Relaxed structures: MgGa2Te4

In MgGa2Te4 at 4 GPa, every Ga atom was replaced by Al or In. Each began in the structure of MgGa2Te4, and the atoms and the lattice relaxed at 4 GPa within its symmetry.

MgAl2Te4 (I422), at 4 GPa, relaxed in r2SCAN (VASP):
{"group": "I422", "cell": {"a": 7.66, "c": 6.544}, "sites": [["Al", "4c", 0, 0.5, 0], ["Mg", "2a", 0, 0, 0], ["Te", "8j", 0.1864, 0.3136, 0.75]]}

MgAl2Te4 (I422), at 4 GPa, relaxed in PBEsol (Quantum ESPRESSO):
{"group": "I422", "cell": {"a": 7.509, "c": 6.48}, "sites": [["Al", "4c", 0, 0.5, 0], ["Mg", "2a", 0, 0, 0], ["Te", "8j", 0.1924, 0.3076, 0.75]]}

MgIn2Te4 (I422), at 4 GPa, relaxed in r2SCAN (VASP):
{"group": "I422", "cell": {"a": 7.752, "c": 6.909}, "sites": [["In", "4c", 0, 0.5, 0], ["Mg", "2a", 0, 0, 0], ["Te", "8j", 0.1989, 0.3011, 0.75]]}

MgIn2Te4 (I422), at 4 GPa, relaxed in PBEsol (Quantum ESPRESSO):
{"group": "I422", "cell": {"a": 7.603, "c": 6.814}, "sites": [["In", "4c", 0, 0.5, 0], ["Mg", "2a", 0, 0, 0], ["Te", "8j", 0.2049, 0.2951, 0.75]]}
